Relaxed structures: P21/m In6S7(100) on P-4m2 AlInP2(100) [zincblende (110)]

1 cell of In6S7(100) on 3 of AlInP2(100), with [010] along [010]; the film is strained by +2.9% and −0.9% in the plane and −0.9% along its normal. The learned potential PET-MAD placed the film on the substrate, for up to three pairs of terminations. DFT then relaxed up to 6 Å on each side of the interface, with the rest of the substrate held and the rest of the film rigid, and the same atoms of each slab alone.

The interface (15 Al, 51 In, 30 P and 42 S atoms), relaxed in r2SCAN+rVV10:
138
Lattice="3.9996 0 0 0 17.0639 0 0 0 60.48" pbc="T T F"
P 1.995 3.938 7.247
P 1.995 9.625 7.247
P 1.995 15.313 7.247
In 3.994 5.266 7.829
In 3.994 10.954 7.829
In 3.994 16.642 7.829
Al 2.001 2.82 9.336
Al 2.001 8.508 9.336
Al 2.001 14.196 9.336
P 0 1.528 9.385
P 0 7.216 9.385
P 0 12.904 9.385
P 2.001 4.105 11.378
In 0.002 5.67 11.425
P 2.001 9.793 11.378
In 0.002 11.358 11.425
P 2.001 15.481 11.378
In 0.002 17.046 11.425
P 0 1.55 13.393
Al 2 2.844 13.393
P 0 7.238 13.393
Al 2 8.532 13.393
P 0 12.925 13.393
Al 2 14.22 13.393
In 0 0 15.393
P 2 4.138 15.393
In 0 5.688 15.393
P 2 9.826 15.393
In 0 11.376 15.393
P 2 15.514 15.393
P 0 1.55 17.393
Al 2 2.844 17.393
P 0 7.238 17.393
Al 2 8.532 17.393
P 0 12.925 17.393
Al 2 14.22 17.393
In 0 0 19.393
P 2 4.138 19.393
In 0 5.688 19.393
P 2 9.826 19.393
In 0 11.376 19.393
P 2 15.514 19.393
P 3.996 1.59 21.349
Al 1.994 14.158 21.349
Al 1.994 2.877 21.389
P 3.997 7.225 21.446
Al 2 8.54 21.405
P 3.996 12.861 21.456
In 3.973 0.01 23.297
P 1.979 15.529 23.257
P 1.964 4.154 23.395
P 2.02 9.809 23.433
In 3.972 5.716 23.513
In 0.027 11.393 23.567
Al 1.938 2.693 25.263
Al 2.061 14.41 25.318
P 3.902 1.381 25.386
Al 2.031 8.536 25.463
P 0.018 7.184 25.627
P 0.06 13.136 25.558
S 2.031 10.259 26.93
In 2.756 16.513 26.936
S 1.831 3.866 27.202
In 0.034 11.616 27.595
In 3.507 5.711 27.72
S 0.355 0.46 28.696
S 2.453 7.692 28.94
In 2.319 2.169 29.336
S 2.301 14.444 29.4
S 0.32 4.899 29.954
S 0.226 11.281 30.008
In 0.467 7.416 30.557
In 0.313 15.765 30.674
In 2.252 12.541 31.13
In 2.355 3.804 31.596
S 2.321 16.979 31.925
S 2.321 6.134 32.471
S 0.317 13.987 32.497
In 0.32 9.29 32.606
S 2.32 10.783 33.119
S 0.319 3.198 33.18
In 2.32 15.344 33.886
In 0.319 5.598 34.143
S 0.318 8.098 34.926
In 2.321 1.821 35.142
S 0.32 16.649 35.068
In 0.318 11.474 35.705
S 2.317 13.715 35.783
S 2.319 5.205 35.923
In 2.319 7.704 36.707
In 0.317 15.018 36.965
S 0.319 2.517 37.732
S 2.319 10.105 37.667
In 2.318 4.011 38.242
S 0.32 7.167 38.376
S 2.32 16.382 38.354
S 0.32 13.266 38.8
In 0.319 9.534 39.235
In 0.317 0.783 39.67
In 2.32 14.384 40.031
In 2.319 5.639 40.468
S 2.317 1.901 40.904
S 2.321 8.002 41.324
S 0.317 15.855 41.35
In 0.32 11.158 41.459
S 0.319 5.065 42.033
S 2.32 12.651 41.972
In 2.32 0.147 42.739
In 0.319 7.466 42.996
S 0.318 9.966 43.779
S 0.32 1.453 43.921
In 2.321 3.689 43.995
In 0.318 13.342 44.558
S 2.317 15.582 44.636
S 2.319 7.073 44.776
In 2.319 9.571 45.559
In 0.317 16.886 45.818
S 2.319 11.972 46.519
S 0.319 4.384 46.585
In 2.318 5.879 47.095
S 2.32 1.186 47.207
S 0.32 9.035 47.229
S 0.32 15.133 47.653
In 0.32 11.434 48.059
In 0.213 2.622 48.512
In 2.317 16.152 48.896
In 2.321 7.078 49.598
S 2.179 3.738 49.823
S 2.329 9.629 49.842
S 0.606 0.501 50.253
In 0.355 12.776 50.517
S 2.373 14.438 50.855
S 0.322 6.933 51.226
In 0.327 9.469 51.374
In 1.649 2.326 51.808
S 0.349 11.499 52.633
In 0.118 16.06 52.727
S 3.627 2.201 53.234

The strained slab of P21/m In6S7(100) alone (36 In and 42 S atoms), relaxed in r2SCAN+rVV10:
78
Lattice="3.9996 0 0 0 17.0639 0 0 0 40.32" pbc="T T F"
S 3.009 12.932 6.786
In 2.518 16.087 7.324
S 2.272 3.608 7.354
In 0.988 12.775 8.201
In 2.295 5.638 8.623
S 2.298 8.166 8.793
S 0.253 0.659 9.157
In 2.272 2.342 9.467
S 2.024 14.593 9.778
S 0.293 5.457 10.165
S 0.454 11.368 10.19
In 0.299 8.002 10.425
In 0.345 16.038 11.13
In 2.418 12.468 11.497
In 2.294 3.666 11.939
S 2.344 17.04 12.38
S 2.299 6.068 12.776
S 0.295 13.922 12.802
In 0.298 9.225 12.911
S 2.298 10.717 13.425
S 0.297 3.132 13.486
In 2.298 15.278 14.192
In 0.298 5.532 14.448
S 0.297 8.033 15.231
In 2.299 1.756 15.447
S 0.298 16.583 15.373
In 0.296 11.409 16.01
S 2.295 13.649 16.088
S 2.297 5.14 16.228
In 2.297 7.638 17.012
In 0.295 14.953 17.27
S 0.297 2.451 18.037
S 2.298 10.039 17.972
In 2.296 3.946 18.547
S 0.298 7.101 18.681
S 2.298 16.317 18.659
S 0.298 13.2 19.106
In 0.297 9.469 19.54
In 0.295 0.718 19.976
In 2.299 14.318 20.337
In 2.297 5.573 20.773
S 2.295 1.836 21.209
S 2.299 7.936 21.629
S 0.295 15.79 21.655
In 0.298 11.092 21.764
S 0.297 5 22.338
S 2.298 12.585 22.277
In 2.298 0.082 23.044
In 0.298 7.4 23.301
S 0.297 9.9 24.084
S 0.298 1.387 24.226
In 2.299 3.623 24.3
In 0.296 13.276 24.863
S 2.295 15.517 24.941
S 2.297 7.007 25.081
In 2.297 9.506 25.865
In 0.295 16.821 26.123
S 2.298 11.907 26.825
S 0.297 4.319 26.89
In 2.296 5.813 27.4
S 2.298 1.12 27.512
S 0.298 8.969 27.534
S 0.298 15.068 27.958
In 0.298 11.369 28.365
In 0.192 2.557 28.817
In 2.295 16.087 29.201
In 2.3 7.013 29.904
S 2.158 3.672 30.128
S 2.308 9.564 30.147
S 0.584 0.435 30.558
In 0.333 12.71 30.823
S 2.351 14.373 31.16
S 0.3 6.868 31.531
In 0.306 9.403 31.679
In 1.628 2.261 32.113
S 0.327 11.433 32.938
In 0.096 15.994 33.032
S 3.605 2.135 33.539

The interface (15 Al, 51 In, 30 P and 42 S atoms), relaxed in r2SCAN+rVV10:
138
Lattice="3.9996 0 0 0 17.0639 0 0 0 60.48" pbc="T T F"
P 3.997 1.447 7.257
P 3.997 7.135 7.257
P 3.997 12.823 7.257
Al 1.998 2.474 7.931
Al 1.998 8.162 7.931
Al 1.998 13.85 7.931
In 0.002 0.021 9.382
In 0.002 5.709 9.382
In 0.002 11.397 9.382
P 2 4.163 9.549
P 2 9.851 9.549
P 2 15.539 9.549
P 0.001 1.526 11.468
Al 2.001 2.829 11.526
P 0.001 7.214 11.468
Al 2.001 8.517 11.526
P 0.001 12.902 11.468
Al 2.001 14.204 11.526
In 0 0 13.498
P 2 4.138 13.498
In 0 5.688 13.498
P 2 9.826 13.498
In 0 11.376 13.498
P 2 15.514 13.498
P 0 1.55 15.497
Al 2 2.844 15.497
P 0 7.238 15.497
Al 2 8.532 15.497
P 0 12.925 15.497
Al 2 14.22 15.497
In 0 0 17.497
P 2 4.138 17.497
In 0 5.688 17.497
P 2 9.826 17.497
In 0 11.376 17.497
P 2 15.514 17.497
P 0 1.55 19.497
Al 2 2.844 19.497
P 0 7.238 19.497
Al 2 8.532 19.497
P 0 12.925 19.497
Al 2 14.22 19.497
P 2 4.224 21.433
In 0 11.316 21.488
P 2 15.532 21.452
In 0 17.058 21.471
In 0 5.762 21.562
P 2 9.752 21.572
P 3.999 1.672 23.32
Al 1.999 2.954 23.427
Al 2 14.213 23.398
P 0 12.943 23.457
Al 2 8.436 23.624
P 0 7.133 23.726
P 2 15.796 25.18
In 0.001 0.363 25.416
P 2.001 9.961 25.501
In 0.001 11.499 25.518
P 1.999 3.686 25.612
In 3.998 5.249 25.56
S 2 14.998 27.145
S 2 6.622 27.198
In 0 13.226 27.699
In 2.001 9.041 27.87
In 0 17.009 28.206
S 0 3.925 29.037
S 2 11.708 29.057
In 2 5.476 29.393
S 0.001 8.755 29.463
S 1.999 0.861 29.729
S 0.001 14.875 29.918
In 0 10.985 30.584
In 3.999 2.443 31.052
In 2.001 15.849 31.274
In 2 7.067 31.704
S 1.999 3.484 32.279
S 3.998 0.307 32.61
S 2.002 9.518 32.584
In 0.001 12.674 32.718
S 2.001 14.166 33.232
S 0 6.581 33.293
In 2.001 1.663 33.999
In 0.001 8.982 34.255
S 3.999 11.482 35.039
S 0.001 2.969 35.18
In 2.002 5.205 35.255
In 3.999 14.858 35.818
S 1.998 0.034 35.896
S 2 8.589 36.036
In 2 11.087 36.819
In 3.998 1.338 37.077
S 0 5.9 37.844
S 2.001 13.488 37.779
In 1.999 7.395 38.355
S 2.001 2.702 38.466
S 0.001 10.55 38.489
S 0.001 16.649 38.913
In 0 12.918 39.347
In 3.998 4.167 39.783
In 2.002 0.703 40.144
In 2 9.022 40.581
S 1.998 5.285 41.016
S 2.002 11.385 41.436
S 3.998 2.175 41.462
In 0.001 14.541 41.571
S 0 8.449 42.145
S 2.001 16.034 42.085
In 2.001 3.531 42.852
In 0.001 10.849 43.108
S 3.999 13.349 43.891
S 0.001 4.836 44.033
In 2.002 7.072 44.107
S 1.998 1.902 44.748
In 3.999 16.725 44.67
S 2 10.457 44.888
In 2 12.955 45.672
In 3.998 3.206 45.93
S 2.001 15.356 46.632
S 0 7.768 46.697
In 1.999 9.262 47.207
S 2.001 4.569 47.319
S 0.001 12.418 47.341
S 0.001 1.453 47.766
In 0 14.87 48.21
In 3.98 5.986 48.62
In 1.963 2.433 49.047
In 2.063 10.551 49.616
S 1.98 7.191 49.89
S 2.015 13.034 49.988
S 0.236 4.005 50.364
In 0.044 16.312 50.655
S 2.046 0.798 50.986
S 0.046 10.355 51.322
In 0.012 12.972 51.509
In 1.583 5.582 51.769
S 0.035 14.956 52.771
S 3.554 6.165 53.207
In 2.546 8.761 53.277

The strained slab of P21/m In6S7(100) alone (36 In and 42 S atoms), relaxed in r2SCAN+rVV10:
78
Lattice="3.9996 0 0 0 17.0639 0 0 0 40.32" pbc="T T F"
In 3.481 13.145 6.931
S 2.451 15.754 6.888
S 1.988 6.923 7.294
In 0.428 16.325 8.304
In 1.998 8.913 8.56
S 1.972 11.5 8.804
S 3.984 4.017 9.096
In 1.986 5.584 9.415
S 1.767 0.821 9.74
S 3.998 8.801 10.098
S 0.022 14.705 10.185
In 3.951 11.26 10.53
In 0.114 2.417 11.056
In 2.019 15.89 11.453
In 1.999 7.022 11.868
S 2.09 3.377 12.338
S 2.001 9.49 12.738
S 3.997 0.28 12.764
In 0 12.647 12.873
S 3.998 6.554 13.447
S 1.999 14.139 13.386
In 1.999 1.636 14.153
In 3.999 8.954 14.41
S 3.998 11.454 15.193
S 0 2.941 15.335
In 2.001 5.177 15.409
In 3.997 14.831 15.972
S 1.997 0.007 16.05
S 1.999 8.562 16.19
In 1.999 11.06 16.974
In 3.997 1.311 17.232
S 1.999 13.461 17.934
S 3.998 5.873 17.999
In 1.998 7.368 18.509
S 2 2.674 18.621
S 3.999 10.523 18.643
S 3.999 16.622 19.067
In 3.998 12.891 19.502
In 3.997 4.139 19.937
In 2 0.676 20.298
In 1.999 8.995 20.735
S 1.997 5.257 21.171
S 3.997 2.148 21.617
S 2.001 11.358 21.591
In 0 14.514 21.726
S 1.999 16.007 22.239
S 3.998 8.422 22.3
In 1.999 3.504 23.006
In 3.999 10.822 23.263
S 3.998 13.322 24.046
S 0 4.809 24.188
In 2.001 7.045 24.262
In 3.997 16.698 24.825
S 1.997 1.875 24.903
S 1.999 10.429 25.043
In 1.999 12.928 25.826
In 3.997 3.178 26.085
S 1.999 15.329 26.786
S 3.998 7.741 26.852
In 1.998 9.235 27.362
S 2 4.542 27.474
S 3.999 12.391 27.496
S 3.999 1.426 27.92
In 3.998 14.843 28.365
In 3.979 5.959 28.775
In 1.961 2.406 29.201
In 2.062 10.524 29.77
S 1.978 7.164 30.044
S 2.013 13.006 30.143
S 0.234 3.978 30.518
In 0.042 16.285 30.81
S 2.045 0.771 31.14
S 0.044 10.328 31.477
In 0.01 12.945 31.664
In 1.581 5.554 31.924
S 0.033 14.929 32.925
S 3.553 6.137 33.361
In 2.544 8.734 33.431

The interface (15 Al, 51 In, 30 P and 42 S atoms), relaxed in r2SCAN+rVV10:
138
Lattice="3.9996 0 0 0 17.0639 0 0 0 60.48" pbc="T T F"
P 1.995 3.938 7.314
P 1.995 9.625 7.314
P 1.995 15.313 7.314
In 3.994 5.266 7.896
In 3.994 10.954 7.896
In 3.994 16.642 7.896
Al 2.001 2.82 9.403
Al 2.001 8.508 9.403
Al 2.001 14.196 9.403
P 0 1.528 9.452
P 0 7.216 9.452
P 0 12.904 9.452
P 2.001 4.105 11.445
P 2.001 9.793 11.445
P 2.001 15.481 11.445
In 0.002 5.67 11.492
In 0.002 11.358 11.492
In 0.002 17.046 11.492
P 0 1.55 13.46
Al 2 2.844 13.46
P 0 7.238 13.46
Al 2 8.532 13.46
P 0 12.925 13.46
Al 2 14.22 13.46
In 0 0 15.46
P 2 4.138 15.46
In 0 5.688 15.46
P 2 9.826 15.46
In 0 11.376 15.46
P 2 15.514 15.46
P 0 1.55 17.46
Al 2 2.844 17.46
P 0 7.238 17.46
Al 2 8.532 17.46
P 0 12.925 17.46
Al 2 14.22 17.46
In 0 0 19.46
P 2 4.138 19.46
In 0 5.688 19.46
P 2 9.826 19.46
In 0 11.376 19.46
P 2 15.514 19.46
P 3.997 1.585 21.436
Al 2.014 14.135 21.398
Al 1.992 2.886 21.462
P 3.997 7.251 21.455
Al 1.996 8.544 21.474
P 0.007 12.849 21.534
P 2.076 15.504 23.333
In 0.078 17.017 23.336
P 1.963 4.265 23.38
In 3.945 5.85 23.577
P 1.968 9.733 23.552
In 3.983 11.258 23.569
P 0.16 1.643 25.243
Al 2.152 2.979 25.306
Al 2.118 14.29 25.335
Al 1.734 8.28 25.501
P 0.112 12.999 25.506
P 3.763 7.011 25.755
S 0.189 0.804 27.186
S 1.391 9.805 27.262
In 2.199 16.085 27.361
In 0.39 12.122 27.864
In 2.327 3.038 28.077
S 0.38 14.771 28.939
S 2.519 7.006 28.981
In 0.538 8.565 29.285
S 2.43 11.877 29.473
S 0.318 3.954 29.564
S 2.28 0.922 29.844
In 2.367 14.133 30.522
In 2.522 5.562 30.998
In 0.282 1.876 31.126
In 0.434 10.197 31.604
S 0.505 6.628 32.193
S 2.438 3.458 32.526
S 0.442 12.668 32.499
In 2.441 15.824 32.634
S 0.44 0.253 33.148
S 2.44 9.732 33.209
In 0.44 4.814 33.915
In 2.44 12.132 34.171
S 2.439 14.632 34.954
S 2.441 6.119 35.096
In 0.442 8.355 35.17
In 2.438 0.944 35.733
S 0.438 3.185 35.812
S 0.44 11.74 35.951
In 0.44 14.238 36.735
In 2.438 4.489 36.993
S 0.44 16.639 37.695
S 2.439 9.051 37.76
In 0.439 10.545 38.27
S 0.441 5.852 38.382
S 2.44 13.701 38.404
S 2.44 2.736 38.829
In 2.439 16.068 39.263
In 2.438 7.317 39.699
In 0.441 3.854 40.06
In 0.44 12.173 40.496
S 0.438 8.435 40.932
S 2.438 5.325 41.378
S 0.442 14.536 41.352
In 2.441 0.628 41.487
S 0.44 2.121 42
S 2.44 11.6 42.061
In 0.44 6.682 42.767
In 2.44 14 43.024
S 2.439 16.5 43.807
S 2.441 7.987 43.949
In 0.442 10.223 44.023
In 2.438 2.812 44.586
S 0.438 5.053 44.664
S 0.44 13.607 44.804
In 0.44 16.105 45.588
In 2.438 6.356 45.846
S 0.44 1.443 46.548
S 2.439 10.918 46.613
In 0.439 12.413 47.123
S 0.441 7.72 47.235
S 2.44 15.569 47.257
S 2.44 4.604 47.681
In 2.439 0.957 48.126
In 2.42 9.137 48.536
In 0.402 5.583 48.963
In 0.503 13.701 49.532
S 0.419 10.342 49.806
S 0.454 16.184 49.904
S 2.675 7.156 50.279
In 2.483 2.399 50.571
S 0.486 3.949 50.901
S 2.485 13.506 51.238
In 2.451 16.123 51.425
In 0.022 8.732 51.685
S 2.474 1.043 52.687
S 1.994 9.315 53.123
In 0.985 11.912 53.193
